Relaxed structures from a DFT study of interstitial Ag at the extrinsic stacking fault on (111) in Si (Fd-3m)

They can include metastable forms, forms that only their symmetry keeps from distorting, and reference structures, such as a clean host or a free molecule. Many lattices were held, and may come from another functional. Learned potentials proposed many of the starting structures, and made any amorphous part.

A periodic cell with the fault and a point defect at one site (1 Ag and 240 Si atoms, charge +1), relaxed in r2SCAN:
241
Lattice="11.54 -6.6626 0 0 13.3252 0 0 0 31.4439" pbc="T T T"
Si 5.77 -3.331 2.327
Si 9.616 -3.331 2.327
Si 0.001 0 2.326
Si 3.846 0 2.326
Si 7.693 0 2.327
Si 1.924 3.331 2.326
Si 5.771 3.332 2.327
Si 9.617 3.331 2.327
Si 0 6.662 2.327
Si 3.847 6.662 2.327
Si 7.694 6.663 2.327
Si 1.923 9.993 2.327
Si 7.693 -4.441 3.109
Si 1.924 -1.111 3.108
Si 5.77 -1.11 3.108
Si 9.617 -1.11 3.109
Si 0 2.221 3.108
Si 3.847 2.221 3.108
Si 7.694 2.221 3.109
Si 1.924 5.552 3.108
Si 5.771 5.553 3.109
Si 9.618 5.553 3.107
Si 0 8.883 3.109
Si 3.847 8.883 3.109
Si 7.692 -4.442 5.463
Si 1.923 -1.112 5.462
Si 5.768 -1.11 5.461
Si 9.615 -1.11 5.463
Si -0.001 2.221 5.462
Si 3.848 2.221 5.462
Si 7.695 2.221 5.463
Si 1.923 5.55 5.461
Si 5.771 5.553 5.463
Si 9.618 5.553 5.461
Si -0.001 8.882 5.463
Si 3.847 8.882 5.463
Si 9.616 -5.552 6.243
Si 7.691 -2.22 6.242
Si 11.539 -2.221 6.243
Si 1.924 1.11 6.241
Si 5.771 1.111 6.243
Si 9.617 1.11 6.247
Si 3.848 4.442 6.243
Si 7.696 4.443 6.242
Si 1.923 7.77 6.242
Si 5.77 7.773 6.247
Si 0 11.103 6.243
Si 3.846 11.103 6.243
Si 7.686 -2.217 8.596
Si 11.537 -2.218 8.597
Si 1.923 1.11 8.595
Si 5.774 1.111 8.597
Si 9.616 1.11 8.602
Si 3.849 4.445 8.597
Si 7.7 4.445 8.596
Si 11.538 4.437 8.597
Si 1.923 7.764 8.596
Si 5.77 7.773 8.602
Si 9.612 7.773 8.597
Si 3.848 11.1 8.597
Si 9.61 -3.328 9.37
Si 3.848 -0.001 9.368
Si 7.694 0.001 9.387
Si 11.538 0 9.386
Si 1.923 3.333 9.368
Si 5.776 3.335 9.37
Si 9.617 3.33 9.386
Si 3.848 6.663 9.386
Si 7.692 6.663 9.386
Si 11.538 6.661 9.368
Si 1.923 9.986 9.37
Si 5.769 9.992 9.386
Si 9.558 -3.299 11.719
Si 3.865 -0.011 11.72
Si 7.688 0.005 11.74
Si 11.536 -0.007 11.74
Si 9.623 3.331 11.739
Si 1.923 3.353 11.719
Si 5.828 3.364 11.719
Si 3.849 6.656 11.74
Si 7.697 6.668 11.74
Si 11.519 6.65 11.719
Si 1.923 9.927 11.719
Si 5.762 9.994 11.74
Si 11.474 -4.404 12.496
Si 5.775 -1.114 12.539
Si 9.609 -1.097 12.539
Si 7.709 2.22 12.539
Si 11.531 2.207 12.539
Si 3.913 2.259 12.497
Si 9.61 5.548 12.539
Si 1.923 5.559 12.539
Si 5.777 5.566 12.539
Si 3.854 8.87 12.54
Si 7.677 8.882 12.54
Si 1.923 12.138 12.496
Ag 1.922 1.11 13.727
Si 5.776 -1.114 14.913
Si 9.609 -1.097 14.913
Si 7.709 2.22 14.913
Si 11.531 2.207 14.913
Si 9.61 5.548 14.913
Si 1.923 5.56 14.913
Si 5.777 5.566 14.913
Si 3.855 8.87 14.913
Si 7.677 8.882 14.913
Si 11.472 -4.403 14.956
Si 3.913 2.259 14.956
Si 1.923 12.138 14.957
Si 9.557 -3.298 15.733
Si 3.867 -0.012 15.732
Si 7.689 0.005 15.712
Si 11.537 -0.007 15.712
Si 9.623 3.331 15.712
Si 1.922 3.355 15.732
Si 5.828 3.364 15.732
Si 3.849 6.656 15.712
Si 7.697 6.668 15.712
Si 11.519 6.651 15.733
Si 1.923 9.926 15.733
Si 5.762 9.994 15.712
Si 9.61 -3.327 18.079
Si 3.849 -0.001 18.081
Si 7.695 0.001 18.063
Si 1.924 3.334 18.081
Si 5.777 3.335 18.079
Si 9.617 3.33 18.063
Si -0.001 6.663 18.063
Si 3.848 6.663 18.063
Si 7.693 6.664 18.063
Si 11.539 6.662 18.082
Si 1.924 9.986 18.079
Si 5.77 9.992 18.063
Si 7.686 -2.217 18.857
Si 11.537 -2.217 18.855
Si 1.924 1.111 18.857
Si 5.775 1.111 18.855
Si 9.617 1.11 18.851
Si 3.85 4.445 18.855
Si 7.701 4.446 18.857
Si 11.538 4.437 18.855
Si 1.923 7.765 18.857
Si 5.77 7.773 18.851
Si 9.612 7.774 18.855
Si 3.848 11.1 18.855
Si 9.616 -5.551 21.228
Si 3.847 -2.222 21.228
Si 7.691 -2.219 21.229
Si 1.924 1.111 21.229
Si 5.772 1.111 21.228
Si 9.617 1.111 21.225
Si -0.001 4.442 21.228
Si 3.849 4.442 21.228
Si 7.697 4.444 21.229
Si 1.924 7.77 21.229
Si 5.771 7.773 21.225
Si 0.001 11.103 21.228
Si 5.77 -3.332 22.014
Si 9.616 -3.33 22.013
Si 0 0 22.012
Si 3.848 0 22.012
Si 7.695 0.002 22.014
Si 1.924 3.332 22.012
Si 5.772 3.333 22.013
Si 9.618 3.33 22.014
Si -0.001 6.663 22.014
Si 3.849 6.663 22.014
Si 7.694 6.664 22.014
Si 1.924 9.992 22.013
Si 5.77 -3.332 24.366
Si 9.617 -3.331 24.365
Si 0.001 0 24.365
Si 3.848 0 24.365
Si 7.694 0.001 24.366
Si 1.924 3.332 24.365
Si 5.771 3.332 24.365
Si 9.618 3.331 24.366
Si 0 6.663 24.366
Si 3.848 6.663 24.366
Si 7.694 6.663 24.366
Si 1.924 9.994 24.365
Si 7.694 -4.441 25.147
Si 1.924 -1.11 25.145
Si 5.771 -1.11 25.146
Si 9.617 -1.11 25.147
Si 0.001 2.221 25.145
Si 3.848 2.221 25.145
Si 7.694 2.221 25.147
Si 1.924 5.552 25.146
Si 5.771 5.552 25.147
Si 9.617 5.552 25.146
Si 0.001 8.884 25.147
Si 3.847 8.883 25.147
Si 7.694 -4.441 27.5
Si 1.924 -1.11 27.499
Si 5.771 -1.11 27.5
Si 9.617 -1.11 27.5
Si 0.001 2.221 27.499
Si 3.847 2.221 27.499
Si 7.694 2.221 27.5
Si 1.924 5.552 27.5
Si 5.771 5.552 27.5
Si 9.617 5.552 27.5
Si 0.001 8.884 27.5
Si 3.847 8.884 27.5
Si 9.618 -5.552 28.281
Si 3.847 -2.22 28.281
Si 7.694 -2.22 28.282
Si 1.924 1.111 28.28
Si 5.771 1.111 28.281
Si 9.618 1.111 28.282
Si 0.001 4.442 28.281
Si 3.848 4.442 28.281
Si 7.694 4.442 28.282
Si 1.924 7.773 28.282
Si 5.771 7.773 28.281
Si 0.001 11.105 28.281
Si 9.617 -5.552 30.635
Si 3.847 -2.221 30.635
Si 7.694 -2.221 30.635
Si 1.924 1.111 30.634
Si 5.771 1.111 30.635
Si 9.617 1.111 30.635
Si 0.001 4.442 30.635
Si 3.847 4.442 30.635
Si 7.694 4.442 30.635
Si 1.924 7.773 30.635
Si 5.77 7.773 30.635
Si 0.001 11.105 30.635
Si 5.77 -3.331 31.417
Si 9.617 -3.331 31.417
Si 0.001 0.001 31.416
Si 3.847 0 31.416
Si 7.694 0 31.417
Si 1.924 3.331 31.416
Si 5.771 3.332 31.417
Si 9.618 3.332 31.417
Si 0.001 6.663 31.417
Si 3.847 6.663 31.417
Si 7.694 6.663 31.417
Si 1.924 9.994 31.417

A periodic cell with the fault and a point defect at one site (1 Ag and 240 Si atoms, charge +1), relaxed in r2SCAN:
241
Lattice="11.54 -6.6626 0 0 13.3252 0 0 0 31.4439" pbc="T T T"
Si 9.613 -3.332 2.337
Si 3.843 -0.001 2.337
Si 7.689 -0.001 2.336
Si 11.536 -0.001 2.337
Si 1.92 3.33 2.337
Si 5.766 3.33 2.337
Si 9.613 3.33 2.337
Si 3.843 6.66 2.336
Si 7.69 6.661 2.337
Si 11.538 6.662 2.336
Si 1.92 9.992 2.337
Si 5.766 9.992 2.337
Si 11.537 -4.443 3.118
Si 5.767 -1.112 3.118
Si 9.612 -1.111 3.117
Si 3.843 2.219 3.118
Si 7.69 2.22 3.118
Si 11.537 2.22 3.118
Si 1.92 5.551 3.118
Si 5.767 5.551 3.118
Si 9.614 5.551 3.117
Si 3.843 8.881 3.117
Si 7.69 8.882 3.118
Si 1.92 12.213 3.118
Si 11.536 -4.443 5.471
Si 5.766 -1.113 5.471
Si 9.611 -1.111 5.47
Si 3.843 2.219 5.472
Si 7.69 2.219 5.471
Si 11.536 2.219 5.471
Si 1.919 5.55 5.471
Si 5.767 5.55 5.471
Si 9.615 5.551 5.47
Si 3.843 8.879 5.47
Si 7.69 8.882 5.471
Si 1.92 12.212 5.471
Si 11.534 -2.221 6.249
Si 7.692 4.441 6.249
Si 3.843 11.1 6.249
Si 7.689 -2.223 6.253
Si 1.919 1.108 6.252
Si 5.767 1.108 6.252
Si 9.613 1.109 6.253
Si 3.843 4.44 6.252
Si 11.537 4.44 6.253
Si 1.919 7.771 6.253
Si 5.767 7.771 6.253
Si 9.613 7.772 6.253
Si 7.688 -2.224 8.607
Si 11.53 -2.22 8.601
Si 1.917 1.107 8.606
Si 5.768 1.107 8.606
Si 9.613 1.109 8.607
Si 3.843 4.441 8.606
Si 7.695 4.443 8.601
Si 11.536 4.438 8.607
Si 1.918 7.77 8.607
Si 5.767 7.77 8.607
Si 9.612 7.771 8.607
Si 3.842 11.095 8.601
Si 9.611 -3.334 9.39
Si 3.843 -0.01 9.377
Si 7.691 -0.003 9.388
Si 11.535 -0.002 9.39
Si 1.913 3.333 9.376
Si 5.772 3.332 9.376
Si 9.614 3.329 9.39
Si 3.843 6.662 9.388
Si 7.69 6.661 9.39
Si 11.535 6.659 9.388
Si 1.919 9.99 9.39
Si 5.766 9.99 9.39
Si 9.61 -3.334 11.743
Si 3.842 -0.027 11.727
Si 7.693 -0.005 11.74
Si 11.534 -0.001 11.743
Si 1.898 3.34 11.727
Si 5.786 3.34 11.727
Si 9.615 3.329 11.743
Si 3.842 6.664 11.739
Si 7.691 6.661 11.743
Si 11.532 6.657 11.74
Si 1.918 9.988 11.743
Si 5.766 9.988 11.743
Si 3.842 2.218 12.419
Si 11.53 -4.449 12.529
Si 5.773 -1.117 12.529
Si 9.614 -1.115 12.533
Si 7.695 2.213 12.529
Si 11.536 2.218 12.534
Si 9.611 5.548 12.533
Si 1.92 5.557 12.528
Si 5.765 5.557 12.528
Si 3.842 8.882 12.533
Si 7.689 8.88 12.534
Si 1.912 12.209 12.529
Si 3.843 2.218 14.767
Si 11.516 -4.454 14.902
Si 5.785 -1.126 14.902
Si 9.614 -1.114 14.906
Si 7.71 2.208 14.902
Si 11.536 2.218 14.908
Si 9.612 5.549 14.906
Si 1.917 5.572 14.901
Si 5.768 5.572 14.901
Si 3.843 8.882 14.906
Si 7.689 8.881 14.908
Si 1.901 12.199 14.902
Si 9.606 -3.331 15.701
Si 3.843 -0.05 15.669
Si 7.693 -0.005 15.701
Si 11.529 0.001 15.701
Si 9.619 3.332 15.701
Si 1.879 3.352 15.668
Si 5.806 3.352 15.669
Si 3.843 6.664 15.701
Si 7.696 6.664 15.701
Si 11.532 6.657 15.702
Si 1.919 9.983 15.701
Si 5.766 9.983 15.701
Ag 3.842 2.217 17.259
Si 9.59 -3.337 18.053
Si 3.844 -0.133 18.103
Si 7.708 -0.013 18.051
Si 11.528 0.017 18.053
Si 9.635 3.326 18.053
Si 1.807 3.393 18.102
Si 5.879 3.393 18.102
Si 11.519 6.65 18.051
Si 3.843 6.68 18.051
Si 7.699 6.681 18.053
Si 1.906 9.973 18.053
Si 5.78 9.973 18.053
Si 9.616 -5.547 18.857
Si 7.681 -2.225 18.857
Si 11.45 -2.174 18.889
Si 1.882 1.085 18.883
Si 5.805 1.085 18.883
Si 9.611 1.116 18.857
Si 3.843 4.483 18.882
Si 7.776 4.489 18.89
Si 1.914 7.763 18.857
Si 5.772 7.764 18.857
Si 3.842 11.001 18.89
Si 0.005 11.1 18.857
Si 9.615 -5.552 21.231
Si 7.687 -2.223 21.231
Si 9.612 1.111 21.23
Si 1.919 7.768 21.231
Si 5.768 7.769 21.23
Si 0 11.102 21.231
Si 11.525 -2.216 21.255
Si 1.92 1.108 21.251
Si 5.767 1.108 21.251
Si 3.843 4.44 21.25
Si 7.702 4.446 21.255
Si 3.843 11.089 21.256
Si 9.605 -3.335 22.028
Si 3.844 -0.007 22.024
Si 7.694 -0.004 22.023
Si 11.534 0.006 22.028
Si 1.916 3.332 22.024
Si 5.771 3.332 22.024
Si 9.622 3.328 22.028
Si 3.844 6.665 22.023
Si 7.693 6.669 22.028
Si 11.533 6.659 22.023
Si 1.915 9.985 22.028
Si 5.773 9.986 22.028
Si 9.61 -3.333 24.379
Si 3.843 -0.004 24.376
Si 7.691 -0.002 24.376
Si 11.536 0.001 24.379
Si 1.917 3.331 24.376
Si 5.769 3.331 24.376
Si 9.616 3.329 24.379
Si 3.843 6.663 24.375
Si 7.691 6.664 24.379
Si 11.535 6.66 24.376
Si 1.918 9.99 24.379
Si 5.769 9.99 24.379
Si 11.535 -4.444 25.156
Si 5.768 -1.113 25.157
Si 9.614 -1.112 25.158
Si 3.843 2.219 25.152
Si 7.692 2.219 25.157
Si 11.537 2.219 25.163
Si 1.92 5.552 25.156
Si 5.767 5.552 25.156
Si 9.613 5.551 25.158
Si 3.843 8.882 25.158
Si 7.69 8.882 25.163
Si 1.919 12.212 25.157
Si 11.536 -4.443 27.51
Si 5.767 -1.112 27.51
Si 9.613 -1.112 27.511
Si 3.843 2.22 27.507
Si 7.69 2.219 27.51
Si 11.537 2.22 27.515
Si 1.92 5.551 27.51
Si 5.767 5.551 27.51
Si 9.613 5.551 27.511
Si 3.843 8.882 27.511
Si 7.69 8.882 27.515
Si 1.92 12.213 27.51
Si 7.69 -2.221 28.293
Si 11.537 -2.222 28.292
Si 1.92 1.11 28.29
Si 5.766 1.109 28.29
Si 9.613 1.109 28.293
Si 3.843 4.44 28.29
Si 7.69 4.44 28.292
Si 11.537 4.441 28.293
Si 1.921 7.772 28.293
Si 5.766 7.772 28.293
Si 9.614 7.772 28.293
Si 3.843 11.104 28.292
Si 7.69 -2.222 30.646
Si 11.537 -2.222 30.645
Si 1.921 1.109 30.644
Si 5.766 1.11 30.644
Si 9.613 1.109 30.646
Si 3.843 4.44 30.644
Si 7.69 4.44 30.645
Si 11.537 4.441 30.647
Si 1.92 7.772 30.646
Si 5.767 7.772 30.646
Si 9.614 7.772 30.646
Si 3.843 11.103 30.645
Si 9.614 -3.332 31.427
Si 3.843 -0.001 31.427
Si 7.689 -0.001 31.427
Si 11.537 -0.001 31.427
Si 1.92 3.33 31.427
Si 5.767 3.33 31.427
Si 9.613 3.33 31.427
Si 3.843 6.661 31.427
Si 7.69 6.661 31.427
Si 11.538 6.662 31.427
Si 1.92 9.993 31.427
Si 5.767 9.993 31.427
